Relaxed point defects in NaBiO3 (R-3)

Each is one defect in a periodic cell, named by the atoms that it adds and removes. Nearby atoms may have rearranged, and its site needn't be the most stable one. Unless it was free, the lattice is the bulk crystal's, which may come from another functional.

Na in place of one Bi atom (Bi11Na13O36, charge -3, atomic moments summing to 0.8 μB), relaxed in r2SCAN:
60
Lattice="-2.7937 -8.0648 5.302 -8.3812 1.613 5.302 -8.3812 -1.613 -5.302" pbc="T T T"
O -10.365 -1.289 -3.942
Na -8.365 -1.602 -2.908
O -9.494 -6.303 -1.502
O -12.343 -1.458 -1.436
O -9.103 -3.246 -1.337
O -6.598 -1.402 -1.325
Na -5.6 -3.214 -0.451
Na -11.165 -3.217 -0.441
Na -8.374 -1.621 0.191
Na -2.753 -1.571 0.444
Na -11.182 -6.504 0.46
Na -14.014 -1.592 0.459
O -16.054 -1.871 1.349
O -9.89 -8.095 1.354
O -13.278 -6.496 1.445
O -12.956 0.23 1.412
O -7.563 -6.509 1.525
O -15.833 -4.655 1.502
O -10.203 -4.61 1.475
O -4.618 -4.592 1.467
O -12.852 -3.393 1.469
O -7.258 -3.379 1.471
O -10.462 -1.713 1.47
O -4.873 -1.696 1.476
O -7.415 0.236 1.477
Bi -14.006 -4.86 2.505
Bi -8.367 -4.862 2.501
Bi -2.775 -4.828 2.491
Bi -11.193 0.005 2.475
Bi -5.574 0.024 2.5
Bi -13.882 -8.119 2.815
Bi -8.464 -8.113 2.805
Bi -11.181 -3.234 2.809
Bi -5.587 -3.213 2.813
Bi -16.764 -3.123 2.805
O -6.553 -8.298 3.794
O -14.654 -6.395 3.842
O -3.512 -6.357 3.827
O -9.354 -3.467 3.841
O -11.866 -1.534 3.848
O -6.301 -1.521 3.837
O -9.518 0.15 3.834
O -9.043 -6.328 3.874
O -12.289 -4.677 3.858
O -6.71 -4.629 3.882
O -14.925 -3.503 3.863
O -3.779 -3.479 3.857
O -12.234 -8.264 3.985
Na -11.164 -6.486 4.847
Na -5.632 -6.456 4.902
Na -16.74 -6.431 4.88
Na -8.381 -1.62 4.9
Na -13.94 -4.845 5.712
Na -8.41 -4.833 5.737
O -10.506 -4.938 6.746
O -10.095 -1.796 6.717
O -12.832 -6.61 6.757
O -7.327 -6.538 6.815
Bi -11.187 -6.455 8.118
O -9.386 -6.697 9.165
